Relaxed structures from a DFT study of interstitial H in amorphous In-Ga oxide (In:Ga = 3:1)

They can include metastable forms and reference structures, such as a clean host or a free molecule. Learned potentials proposed many of the starting structures, and made any amorphous part.

A periodic cell (Ga18HIn54O108, charge -1), relaxed in r2SCAN:
181
Lattice="13.3577 0 0 0 13.3577 0 0 0 13.3577" pbc="T T T"
In 8.45 6.731 0.02
O 8.697 2.217 0.051
In 1.069 8.685 0.142
Ga 11.662 10.355 0.098
O 0.148 10.545 0.182
In 13.349 4.698 0.293
O 11.668 8.558 0.51
O 8.257 8.717 0.509
O 11.683 5.956 0.621
O 6.565 5.84 0.687
O 2.823 10.048 0.696
O 11.759 3.091 0.927
Ga 11.463 13.235 0.876
O 3.546 2.393 1.029
O 10.664 11.557 1.025
In 10.204 4.506 1.196
Ga 4.405 9.169 1.232
O 13.202 0.047 1.318
In 1.342 1.627 1.374
In 1.35 11.828 1.369
In 6.559 11.902 1.528
O 6.524 2.962 1.603
O 4.83 13.003 1.655
O 1.404 4.519 1.776
O 1.084 7.598 1.846
In 2.704 6.151 1.911
O 4.372 7.452 1.866
In 8.303 1.9 2.006
O 9.428 6.31 2.027
O 10.408 0.619 2.232
Ga 4.819 3 2.245
O 5.545 10.195 2.173
In 11.547 7.263 2.313
Ga 8.392 9.03 2.259
O 7.765 0.018 2.491
In 5.945 6.305 2.744
O 8.048 10.761 2.749
O 2.179 0.207 2.812
O 4.411 4.731 2.784
O 9.513 3.365 2.856
In 11.463 2.285 2.955
In 9.701 12.07 2.957
O 0.806 10.765 3.149
O 0.178 2.313 3.165
O 9.919 8.558 3.218
O 7.167 8.033 3.328
O 12.088 5.363 3.412
H 3.058 8.232 3.639
In 1.255 8.713 3.615
In 4.121 13.32 3.592
In 0.62 4.344 3.742
O 4.802 1.961 3.815
O 11.175 10.97 3.835
O 1.976 5.978 4.071
In 8.814 6.889 4.148
O 12.598 8.075 4.064
In 6.315 10.283 4.146
Ga 7.356 0.16 4.343
O 7.564 5.216 4.28
Ga 12.889 11.371 4.339
O 5.883 12.457 4.325
O 12.854 13.168 4.517
In 1.263 0.983 4.587
O 7.494 2.004 4.699
O 2.186 3.109 4.791
In 3.529 4.812 4.795
O 4.917 6.525 4.831
O 4.413 10.09 4.818
O 8.838 12.627 4.847
O 10.739 2.258 4.919
In 10.933 9.277 5.044
In 9.023 3.583 5.079
In 12.199 6.256 5.34
Ga 5.775 2.372 5.356
In 3.826 8.19 5.543
O 1.995 9.434 5.457
O 2.963 13.187 5.498
O 10.385 7.288 5.571
O 7.516 10.236 5.815
In 11.711 0.776 5.986
O 5.095 3.952 5.958
O 13.228 4.515 5.981
O 12.676 10.362 5.958
O 10.473 4.821 6.225
In 6.406 5.705 6.158
In 3.345 11.151 6.179
O 7.837 7.256 6.319
Ga 8.832 11.576 6.373
O 0.392 1.438 6.466
O 5.635 1.142 6.701
O 9.967 10.133 6.714
In 1.44 3.232 6.799
O 7.952 4.39 6.918
O 10.49 12.733 6.894
Ga 7.156 8.874 6.989
O 2.538 5.074 7.055
O 13.286 7.259 7.056
O 5.325 8.688 7.059
In 0.777 9.278 7.093
In 9.395 6.223 7.381
In 3.655 0.62 7.478
In 11.789 3.833 7.481
O 2.751 7.835 7.513
O 4.608 12.118 7.561
Ga 1.554 6.472 7.683
O 11.234 1.879 7.773
O 3.123 2.532 7.813
O 2.146 10.669 7.815
In 11.492 11.089 7.824
O 7.917 12.421 7.783
Ga 6.781 0.51 8.01
O 5.354 6.007 7.988
O 13.116 12.466 8.037
In 4.259 4.259 8.084
O 8.171 1.723 8.296
O 0.208 3.165 8.545
In 9.719 0.393 8.594
O 10.27 7.627 8.645
O 7.77 8.955 8.701
In 13.034 1.076 8.845
In 4.535 7.841 8.821
O 12.78 9.634 8.805
Ga 1.282 11.852 8.84
In 7.7 3.673 8.936
O 2.309 0.012 9.064
O 5.688 3.221 9.062
In 12.253 7.413 9.148
O 11.757 5.203 9.174
O 0.907 6.471 9.439
O 9.971 11.462 9.416
O 8.816 5.397 9.456
In 4.892 11.573 9.499
O 5.85 0.298 9.63
Ga 8.44 10.457 9.586
O 11.359 0.252 9.833
O 4.319 9.636 9.886
In 0.316 4.463 10.115
In 8.802 7.554 10.196
O 6.815 11.073 10.313
O 4.174 6.792 10.6
O 0.985 11.363 10.604
Ga 12.977 10.118 10.699
O 0.38 1.311 10.802
In 5.457 2.198 10.816
O 10.486 2.713 10.943
O 2.22 4.522 10.862
In 10.368 4.783 10.916
O 8.929 0.078 11.042
O 7.616 2.861 10.993
O 12.461 8.379 11.059
O 8.844 9.446 11.107
Ga 10.688 12.511 11.097
In 2.062 0.121 11.201
In 2.201 6.62 11.312
O 3.901 12.077 11.391
In 6.983 12.803 11.456
O 3.512 1.732 11.57
O 7.183 7.237 11.649
O 1.952 8.698 11.639
Ga 9.069 1.838 11.669
O 12.402 4.289 11.74
O 10.291 6.773 11.659
O 11.565 10.969 11.671
In 3.499 10.034 11.787
In 12.316 2.143 12.109
O 5.231 4.044 12.117
In 7.078 9.47 12.23
In 5.242 6.369 12.366
O 11.152 0.429 12.538
O 6.072 0.973 12.483
Ga 11.916 7.251 12.499
In 3.053 3.629 12.572
O 0.415 6.61 12.6
O 8.979 4.777 12.839
O 5.084 8.926 12.818
O 7.113 11.438 13.011
O 0.967 2.814 13.073
In 7.094 3.718 13.057
O 3.252 5.792 13.161
In 4.198 0.541 13.293
O 2.176 13.274 13.349

A periodic cell (Ga18HIn54O108, charge -1), relaxed in HSE06:
181
Lattice="13.3577 0 0 0 13.3577 0 0 0 13.3577" pbc="T T T"
O 8.683 2.175 0.028
In 8.396 6.708 0.074
In 1.083 8.711 0.138
Ga 11.645 10.336 0.084
O 0.123 10.534 0.173
In 13.345 4.692 0.275
O 11.649 8.546 0.509
O 8.237 8.695 0.541
O 11.699 5.95 0.634
O 6.51 5.868 0.706
O 2.794 10.117 0.709
O 11.76 3.085 0.909
Ga 11.477 13.21 0.866
O 3.568 2.415 1.034
O 10.664 11.545 1.015
In 10.22 4.508 1.195
Ga 4.379 9.257 1.224
O 13.217 0.015 1.312
In 1.355 11.804 1.339
In 1.324 1.599 1.369
In 6.563 11.904 1.52
O 6.547 2.951 1.589
O 4.846 13.014 1.663
O 1.381 4.552 1.756
O 4.285 7.537 1.848
In 2.674 6.169 1.89
O 1.133 7.664 1.854
In 8.327 1.889 1.979
O 9.449 6.297 2.034
O 10.432 0.59 2.227
Ga 4.848 3.035 2.237
O 5.535 10.226 2.218
In 11.534 7.258 2.316
Ga 8.365 9.019 2.291
O 7.771 0.024 2.481
In 5.838 6.417 2.695
O 2.192 0.244 2.811
O 9.54 3.332 2.818
O 4.423 4.76 2.764
O 8.033 10.757 2.758
In 11.46 2.267 2.939
In 9.705 12.048 2.942
O 0.169 2.318 3.148
O 0.809 10.775 3.139
O 9.899 8.543 3.23
O 7.177 7.957 3.314
O 12.108 5.372 3.427
In 4.126 0.013 3.585
In 1.252 8.737 3.633
In 0.626 4.344 3.723
O 4.825 1.993 3.806
H 3.047 8.142 3.765
O 11.176 10.95 3.809
O 1.991 5.945 4.04
O 12.599 8.072 4.049
In 8.831 6.85 4.144
In 6.285 10.389 4.189
Ga 7.385 0.181 4.33
Ga 12.879 11.372 4.319
O 5.881 12.521 4.34
O 7.719 5.133 4.396
O 12.862 13.163 4.525
In 1.257 0.993 4.571
O 7.509 1.997 4.748
O 2.183 3.128 4.78
In 3.546 4.816 4.771
O 4.958 6.516 4.818
O 8.838 12.602 4.817
O 10.74 2.248 4.903
O 4.412 10.109 4.872
In 10.929 9.267 5.029
In 9.057 3.576 5.105
In 12.204 6.256 5.342
Ga 5.783 2.367 5.363
O 1.976 9.471 5.46
O 2.959 13.199 5.481
O 10.402 7.276 5.565
In 3.85 8.196 5.559
O 7.5 10.241 5.825
O 5.109 3.96 5.936
O 12.657 10.365 5.939
In 11.732 0.79 5.982
O 13.231 4.533 5.999
In 6.439 5.695 6.157
In 3.28 11.169 6.171
O 10.481 4.807 6.262
O 7.855 7.25 6.321
O 0.394 1.464 6.428
Ga 8.824 11.581 6.356
O 5.612 1.169 6.731
O 9.966 10.148 6.678
In 1.442 3.241 6.786
O 10.495 12.75 6.867
O 7.962 4.416 7.006
Ga 7.174 8.858 6.99
O 2.536 5.071 7.067
O 13.303 7.272 7.062
O 5.352 8.648 7.06
In 0.742 9.291 7.074
In 9.386 6.201 7.389
In 3.629 0.617 7.474
In 11.814 3.835 7.489
O 2.776 7.832 7.492
O 4.543 12.116 7.565
Ga 1.571 6.484 7.684
O 7.925 12.48 7.733
O 11.254 1.887 7.762
O 3.128 2.533 7.776
O 2.088 10.682 7.804
In 11.472 11.101 7.797
Ga 6.784 0.547 8.017
In 4.278 4.238 8.035
O 5.349 5.989 7.968
O 13.079 12.483 8.052
O 8.174 1.742 8.337
In 9.713 0.397 8.547
O 0.225 3.147 8.552
O 10.268 7.572 8.666
O 7.798 8.939 8.699
In 4.542 7.815 8.809
O 12.728 9.633 8.78
Ga 1.248 11.863 8.845
In 13.013 1.077 8.873
O 2.25 0.04 9.05
In 7.685 3.687 8.976
O 5.673 3.251 9.105
In 12.256 7.404 9.143
O 11.783 5.192 9.177
O 0.921 6.467 9.438
O 9.955 11.452 9.395
O 8.819 5.385 9.518
In 4.917 11.553 9.469
O 5.854 0.294 9.625
Ga 8.449 10.425 9.602
O 11.31 0.274 9.822
O 4.348 9.617 9.848
In 0.332 4.465 10.099
In 8.808 7.521 10.227
O 6.831 11.087 10.294
O 4.18 6.788 10.606
O 0.941 11.337 10.587
Ga 12.918 10.123 10.664
O 0.361 1.276 10.825
In 5.447 2.172 10.812
O 2.197 4.525 10.907
In 10.398 4.782 10.91
O 10.493 2.728 10.985
O 7.608 2.838 11.002
O 12.478 8.37 11.047
O 8.926 0.062 11.072
O 8.822 9.412 11.121
Ga 10.675 12.52 11.089
In 2.078 0.131 11.191
In 2.212 6.609 11.333
O 3.857 12.057 11.301
In 6.987 12.791 11.455
O 3.511 1.739 11.582
Ga 9.073 1.826 11.651
O 12.434 4.278 11.727
O 10.319 6.743 11.661
O 7.174 7.219 11.68
O 2.016 8.667 11.683
In 3.516 10.034 11.731
O 11.524 10.96 11.659
In 12.32 2.144 12.122
O 5.253 4.021 12.129
In 5.257 6.262 12.317
In 7.088 9.462 12.267
O 11.183 0.416 12.534
O 6.041 0.939 12.463
Ga 11.927 7.25 12.504
In 3.042 3.619 12.589
O 0.424 6.627 12.62
O 5.088 9.078 12.833
O 8.95 4.777 12.887
In 7.112 3.673 13.047
O 7.134 11.442 13.015
O 0.974 2.799 13.095
O 3.275 5.764 13.164
In 4.193 0.58 13.329
O 2.196 13.27 13.34

A periodic cell (Ga18HIn54O108, charge -1), relaxed in r2SCAN:
181
Lattice="13.3577 0 0 0 13.3577 0 0 0 13.3577" pbc="T T T"
O 8.72 2.18 0.097
In 8.371 6.71 0.086
In 1.037 8.729 0.149
Ga 11.702 10.371 0.08
O 0.179 10.607 0.155
In 13.301 4.664 0.288
O 11.748 8.561 0.509
O 11.636 5.933 0.603
O 8.22 8.705 0.571
O 2.81 10.074 0.694
O 6.463 5.951 0.758
O 11.744 3.079 0.918
Ga 11.439 13.226 0.89
O 3.55 2.429 0.999
O 10.662 11.529 1.028
In 10.15 4.449 1.159
Ga 4.35 9.15 1.247
O 13.175 0.058 1.329
In 1.293 1.664 1.374
In 1.355 11.86 1.438
O 6.516 2.99 1.605
In 6.487 11.842 1.644
O 4.875 13.091 1.651
O 1.364 4.48 1.769
O 1.175 7.619 1.829
In 2.691 6.088 1.889
O 9.395 6.263 2.044
In 8.248 1.873 2.062
O 10.38 0.595 2.247
Ga 4.803 3.018 2.242
O 4.187 7.571 2.156
In 11.435 7.208 2.294
Ga 8.335 9.02 2.323
O 5.325 10.221 2.358
O 7.735 13.334 2.547
O 2.118 0.329 2.787
O 4.381 4.749 2.813
In 5.846 6.365 2.783
O 7.945 10.723 2.835
In 11.43 2.283 2.949
O 9.49 3.347 2.852
In 9.626 12.055 2.957
O 0.598 10.655 3.053
O 0.13 2.335 3.204
O 9.869 8.528 3.242
H 3.89 10.784 3.276
O 12.059 5.331 3.417
O 7.133 7.989 3.378
In 1.076 8.634 3.57
In 4.064 13.333 3.554
O 4.793 1.968 3.796
In 0.601 4.358 3.751
O 3.267 11.341 3.784
O 11.071 10.989 3.918
O 1.955 6.053 4.023
O 12.485 8.009 4.029
In 8.789 6.847 4.187
In 6.168 10.143 4.34
Ga 12.822 11.366 4.304
Ga 7.316 0.095 4.41
O 7.589 5.161 4.364
O 5.84 12.384 4.398
O 12.869 13.151 4.53
In 1.258 1.014 4.607
O 7.478 1.971 4.671
O 2.168 3.178 4.804
In 3.489 4.889 4.84
O 10.707 2.246 4.918
O 4.925 6.541 4.9
O 8.85 12.639 4.896
In 9.007 3.555 5.102
In 10.909 9.241 5.053
O 2.196 9.015 5.195
Ga 5.764 2.379 5.327
In 12.156 6.21 5.352
O 2.986 0.036 5.556
O 10.36 7.263 5.604
In 4.128 8.305 5.712
O 7.604 10.192 5.848
O 12.753 10.282 5.884
In 3.584 11.273 5.905
In 11.692 0.774 5.959
O 5.074 3.95 5.959
O 13.226 4.503 5.996
O 10.472 4.798 6.247
In 6.425 5.654 6.213
O 7.84 7.222 6.393
Ga 8.906 11.55 6.389
O 0.355 1.454 6.484
O 5.685 1.177 6.708
In 1.448 3.229 6.82
O 10.037 10.101 6.761
In 0.93 9.23 6.902
O 10.57 12.682 6.915
O 7.962 4.35 6.973
O 2.552 5.088 7.037
O 13.354 7.259 7.004
Ga 7.294 8.87 7.085
O 5.462 8.79 7.286
In 9.412 6.184 7.439
O 2.161 10.798 7.38
In 3.724 0.636 7.473
In 11.798 3.808 7.488
O 4.738 12.107 7.469
O 2.801 7.904 7.568
Ga 1.618 6.508 7.68
O 11.219 1.859 7.765
In 11.591 11.042 7.83
O 7.977 12.391 7.803
O 3.106 2.531 7.888
Ga 6.808 0.463 7.998
O 5.292 6.04 7.98
In 4.265 4.251 8.091
O 13.198 12.437 8.108
O 8.19 1.68 8.306
In 9.732 0.347 8.591
O 0.211 3.144 8.567
O 10.317 7.607 8.668
Ga 1.43 11.772 8.728
In 13.006 1.053 8.823
O 7.894 8.956 8.788
O 12.931 9.611 8.752
In 4.553 7.878 8.925
In 7.746 3.621 8.976
O 5.714 3.254 9.082
In 12.317 7.434 9.096
O 2.62 13.136 9.112
O 11.781 5.202 9.157
O 0.947 6.478 9.426
O 10.026 11.447 9.435
O 8.834 5.378 9.488
In 4.845 11.629 9.476
O 5.85 0.282 9.609
Ga 8.469 10.491 9.668
O 11.347 0.285 9.863
O 4.205 9.718 9.897
In 0.332 4.486 10.099
In 8.878 7.588 10.259
O 6.798 11.064 10.337
O 1.152 11.267 10.513
O 4.173 6.811 10.648
Ga 13.085 10.087 10.666
O 0.428 1.216 10.757
In 5.446 2.162 10.778
O 2.225 4.542 10.881
In 10.389 4.768 10.912
O 10.487 2.697 10.983
O 7.645 2.778 10.999
O 12.482 8.369 11.031
Ga 10.71 12.474 11.092
O 8.921 13.356 11.109
In 2.1 0.042 11.195
O 8.872 9.489 11.201
In 2.195 6.631 11.354
O 3.509 1.723 11.547
O 4 12.107 11.499
In 6.945 12.767 11.524
O 11.662 10.964 11.637
Ga 9.106 1.761 11.713
O 12.415 4.262 11.713
O 10.309 6.747 11.677
O 7.196 7.256 11.664
O 1.948 8.702 11.663
In 3.483 10.077 11.834
In 12.354 2.092 12.055
O 5.252 4.051 12.1
In 7.072 9.463 12.274
In 5.266 6.326 12.357
O 11.155 0.412 12.538
O 6.078 1.011 12.477
Ga 11.931 7.249 12.488
In 3.06 3.609 12.558
O 0.412 6.597 12.629
O 8.89 4.776 12.846
O 5.068 8.901 12.878
O 0.942 2.795 13.04
In 7.088 3.593 13.018
O 7.01 11.406 13.097
O 3.277 5.793 13.184
In 4.192 0.531 13.276
O 2.165 13.268 13.354

A periodic cell (Ga18HIn54O108, charge -1), relaxed in HSE06:
181
Lattice="13.3577 0 0 0 13.3577 0 0 0 13.3577" pbc="T T T"
O 8.703 2.125 0.076
In 1.054 8.736 0.123
Ga 11.677 10.346 0.058
O 0.151 10.577 0.139
In 8.287 6.683 0.184
In 13.304 4.666 0.276
O 11.702 8.545 0.494
O 11.652 5.926 0.615
O 8.204 8.684 0.62
O 2.79 10.132 0.685
O 6.373 6.028 0.806
O 11.746 3.077 0.902
Ga 11.454 13.203 0.878
O 3.581 2.457 1.01
O 10.664 11.52 1.009
In 10.168 4.456 1.161
O 13.196 0.024 1.308
Ga 4.327 9.225 1.251
In 1.269 1.641 1.378
In 1.359 11.832 1.383
O 6.534 2.988 1.595
In 6.495 11.843 1.645
O 4.883 13.084 1.655
O 1.344 4.521 1.761
O 1.176 7.666 1.821
In 2.659 6.117 1.881
In 8.265 1.877 2.04
O 9.417 6.25 2.068
O 10.415 0.569 2.243
O 4.105 7.646 2.152
Ga 4.83 3.06 2.253
In 11.431 7.208 2.291
Ga 8.305 9.022 2.371
O 5.331 10.241 2.393
O 7.745 13.352 2.531
O 2.136 0.368 2.785
O 9.515 3.319 2.826
O 4.387 4.783 2.819
In 5.741 6.48 2.779
O 7.943 10.739 2.833
In 11.426 2.27 2.944
In 9.636 12.041 2.938
O 0.62 10.676 3.042
O 0.12 2.344 3.186
O 9.852 8.516 3.254
H 3.883 10.807 3.298
O 12.078 5.34 3.432
O 7.143 7.938 3.394
In 4.07 0 3.553
In 1.066 8.664 3.561
In 0.609 4.366 3.738
O 4.815 1.984 3.791
O 3.272 11.376 3.795
O 11.084 10.967 3.873
O 1.966 6.049 4.005
O 12.487 8.01 4.008
In 8.807 6.817 4.183
Ga 12.818 11.37 4.278
Ga 7.346 0.113 4.39
In 6.095 10.241 4.416
O 5.849 12.438 4.408
O 7.702 5.106 4.452
O 12.88 13.146 4.536
In 1.255 1.024 4.588
O 7.486 1.964 4.729
O 2.166 3.208 4.788
In 3.493 4.905 4.834
O 10.708 2.23 4.915
O 4.929 6.562 4.911
O 8.855 12.614 4.857
In 10.909 9.234 5.027
In 9.034 3.538 5.142
O 2.183 9.005 5.197
Ga 5.761 2.367 5.342
In 12.158 6.209 5.352
O 2.978 0.05 5.553
O 10.379 7.253 5.597
In 4.127 8.321 5.74
O 5.094 3.965 5.933
O 7.569 10.203 5.874
O 12.743 10.275 5.85
In 3.499 11.291 5.911
In 11.722 0.776 5.963
O 13.236 4.523 6.008
In 6.455 5.652 6.207
O 10.484 4.784 6.28
O 0.362 1.489 6.432
O 7.861 7.215 6.402
Ga 8.885 11.559 6.367
O 5.646 1.198 6.749
O 10.027 10.114 6.71
In 1.459 3.239 6.803
In 0.895 9.226 6.882
O 10.558 12.694 6.881
O 7.972 4.369 7.039
O 2.563 5.095 7.034
O 0.011 7.264 7.014
Ga 7.31 8.854 7.095
O 5.485 8.75 7.298
In 9.41 6.164 7.446
O 2.091 10.804 7.373
In 3.68 0.634 7.486
In 11.834 3.796 7.48
O 4.629 12.097 7.504
O 2.822 7.901 7.571
Ga 1.634 6.514 7.681
O 7.972 12.46 7.745
O 11.253 1.857 7.758
O 3.125 2.551 7.844
In 11.555 11.045 7.794
Ga 6.813 0.518 8.01
In 4.297 4.234 8.044
O 5.312 6.014 7.969
O 13.126 12.453 8.082
O 8.203 1.707 8.34
In 9.734 0.353 8.54
O 0.241 3.117 8.565
O 10.321 7.548 8.695
O 12.864 9.607 8.72
Ga 1.362 11.799 8.706
O 7.926 8.924 8.796
In 13.01 1.045 8.862
In 4.572 7.829 8.923
In 7.731 3.637 9.01
O 2.397 13.283 9.044
O 5.704 3.272 9.124
O 11.82 5.175 9.145
In 12.322 7.421 9.099
O 0.96 6.461 9.424
O 10.014 11.434 9.414
O 8.845 5.362 9.529
In 4.939 11.557 9.451
O 5.858 0.27 9.607
Ga 8.504 10.435 9.697
O 11.305 0.3 9.846
O 4.299 9.661 9.895
In 0.365 4.466 10.08
In 8.881 7.531 10.296
O 6.852 11.077 10.329
O 1.098 11.249 10.466
Ga 13.019 10.102 10.619
O 4.189 6.779 10.656
O 0.397 1.196 10.801
In 5.435 2.131 10.774
O 2.218 4.537 10.921
In 10.456 4.759 10.862
O 7.643 2.749 11.003
O 10.501 2.714 11.03
O 12.515 8.368 11.023
Ga 10.704 12.49 11.083
O 8.927 13.341 11.139
In 2.115 0.057 11.172
O 8.865 9.431 11.226
In 2.211 6.611 11.365
O 3.939 12.077 11.352
In 6.966 12.758 11.533
O 3.51 1.729 11.561
O 10.371 6.693 11.638
O 11.623 10.96 11.62
Ga 9.12 1.749 11.698
O 12.463 4.249 11.698
O 7.195 7.229 11.714
O 2.031 8.664 11.696
In 3.516 10.069 11.791
In 12.359 2.102 12.09
O 5.272 4.03 12.124
In 5.271 6.253 12.345
In 7.092 9.441 12.326
O 11.182 0.407 12.535
O 6.047 0.976 12.46
Ga 11.942 7.243 12.486
In 3.06 3.608 12.581
O 0.42 6.61 12.635
O 8.835 4.781 12.931
O 5.075 9.009 12.902
In 7.104 3.53 13
O 0.959 2.79 13.073
O 7.017 11.404 13.1
O 3.284 5.774 13.196
In 4.184 0.59 13.325
O 2.196 13.254 13.334

A periodic cell (Ga18HIn54O108, charge -1), relaxed in r2SCAN:
181
Lattice="13.3577 0 0 0 13.3577 0 0 0 13.3577" pbc="T T T"
O 8.733 2.231 0.112
In 8.407 6.719 0.072
In 1.058 8.728 0.132
Ga 11.703 10.356 0.097
O 0.179 10.594 0.18
In 13.339 4.671 0.299
O 11.745 8.55 0.517
O 11.669 5.922 0.606
O 8.23 8.7 0.562
O 6.489 5.908 0.715
O 2.837 10.11 0.661
O 11.778 3.053 0.9
Ga 11.479 13.236 0.89
O 3.568 2.408 1.025
O 10.689 11.551 1.004
In 10.183 4.421 1.131
Ga 4.369 9.182 1.207
O 13.218 0.049 1.306
In 1.332 1.639 1.373
In 1.394 11.844 1.426
O 6.518 2.992 1.619
In 6.59 11.837 1.63
O 4.878 12.976 1.643
O 1.382 4.516 1.796
O 1.187 7.662 1.842
In 2.689 6.122 1.885
O 9.44 6.228 2.01
In 8.265 1.912 2.075
O 4.174 7.603 2.127
O 5.627 10.058 2.172
O 10.439 0.597 2.258
Ga 4.81 3.003 2.274
In 11.459 7.213 2.29
Ga 8.254 9.024 2.329
O 7.785 0.008 2.507
In 5.814 6.387 2.723
O 2.132 0.27 2.796
O 4.389 4.749 2.8
O 8.083 10.759 2.786
O 9.547 3.342 2.854
In 9.704 12.05 2.926
In 11.459 2.282 2.973
O 0.717 10.686 3.118
O 0.162 2.349 3.188
O 9.849 8.514 3.226
O 7.191 7.84 3.324
O 12.073 5.333 3.423
In 1.13 8.637 3.608
In 4.07 13.242 3.57
O 4.789 1.915 3.795
In 0.623 4.388 3.766
O 11.153 10.956 3.85
O 1.983 6.108 4.037
O 12.517 8.009 4.032
O 3.531 11.232 4.003
In 8.845 6.762 4.103
In 5.456 10.265 4.252
Ga 12.865 11.368 4.315
Ga 7.369 0.089 4.358
O 7.699 5.068 4.411
O 5.898 12.415 4.364
In 1.253 1.053 4.591
O 12.881 13.151 4.565
O 7.488 1.951 4.698
O 2.186 3.211 4.793
In 3.514 4.897 4.833
O 4.951 6.511 4.888
O 8.907 12.649 4.852
O 10.74 2.232 4.952
In 10.922 9.231 5
H 7.981 9.863 4.986
In 9.046 3.517 5.149
Ga 5.752 2.325 5.331
O 2.148 9.079 5.297
In 12.156 6.205 5.362
O 2.906 0.135 5.61
O 10.362 7.26 5.587
In 4.088 8.249 5.744
O 7.446 10.203 5.72
O 5.102 3.924 5.948
O 12.711 10.283 5.907
In 11.73 0.768 6.019
O 13.255 4.518 6
In 3.176 11.379 5.997
In 6.47 5.619 6.161
O 10.508 4.798 6.271
O 7.838 7.234 6.356
Ga 8.933 11.695 6.406
O 0.357 1.508 6.473
O 9.935 10.146 6.646
O 5.646 1.159 6.74
In 1.482 3.25 6.821
O 8.002 4.363 7.021
O 2.586 5.104 7.026
O 13.338 7.225 7.042
Ga 7.235 8.836 7.048
In 0.833 9.191 6.964
O 10.509 12.734 6.958
O 5.427 8.858 7.292
In 9.407 6.192 7.418
In 3.677 0.679 7.55
In 11.835 3.807 7.504
O 4.497 12.094 7.505
O 2.815 7.868 7.588
O 2.052 10.717 7.573
Ga 1.622 6.485 7.702
O 11.261 1.863 7.82
In 11.511 11.027 7.809
O 7.872 12.364 7.764
O 3.127 2.591 7.927
O 5.356 6.057 7.939
Ga 6.816 0.507 8.008
O 13.087 12.452 8.014
In 4.314 4.281 8.079
O 8.214 1.689 8.324
O 0.248 3.158 8.57
In 9.784 0.418 8.674
O 10.312 7.612 8.65
O 7.904 8.974 8.718
O 12.822 9.6 8.76
Ga 1.272 11.819 8.771
In 13.102 1.057 8.859
In 4.575 7.843 8.918
O 2.229 0.021 9.036
In 7.758 3.644 9.007
O 5.734 3.256 9.088
In 12.297 7.39 9.129
O 11.789 5.191 9.185
O 0.948 6.458 9.444
In 4.919 11.538 9.423
O 10.005 11.47 9.41
O 8.84 5.403 9.508
O 5.829 0.283 9.592
Ga 8.471 10.484 9.632
O 11.421 0.253 9.895
O 4.291 9.65 9.92
In 0.342 4.458 10.131
In 8.87 7.578 10.239
O 6.821 11.077 10.298
O 1.038 11.294 10.532
O 4.179 6.73 10.605
Ga 13.004 10.084 10.659
O 0.412 1.296 10.83
In 5.454 2.178 10.796
O 2.224 4.534 10.914
In 10.39 4.777 10.925
O 10.481 2.701 10.976
O 7.639 2.798 11.022
O 12.494 8.351 11.046
O 8.935 0.036 11.075
Ga 10.722 12.491 11.127
In 2.097 0.098 11.197
O 8.856 9.477 11.161
O 3.922 12.098 11.334
In 2.209 6.622 11.35
In 6.957 12.779 11.482
O 3.528 1.724 11.569
O 7.203 7.251 11.65
Ga 9.098 1.79 11.735
O 12.412 4.279 11.74
O 10.319 6.764 11.678
O 1.975 8.694 11.651
O 11.606 10.941 11.654
In 3.488 10.083 11.801
In 12.329 2.122 12.107
O 5.249 4.044 12.107
In 5.271 6.351 12.34
In 7.078 9.451 12.279
O 6.089 0.994 12.474
Ga 11.943 7.238 12.503
O 11.129 0.43 12.556
In 3.078 3.615 12.583
O 0.438 6.612 12.648
O 8.921 4.786 12.826
O 5.057 8.863 12.828
In 7.086 3.658 13.048
O 7.012 11.414 13.041
O 0.99 2.823 13.075
O 3.295 5.807 13.19
In 4.224 0.54 13.315
O 2.206 13.261 13.346
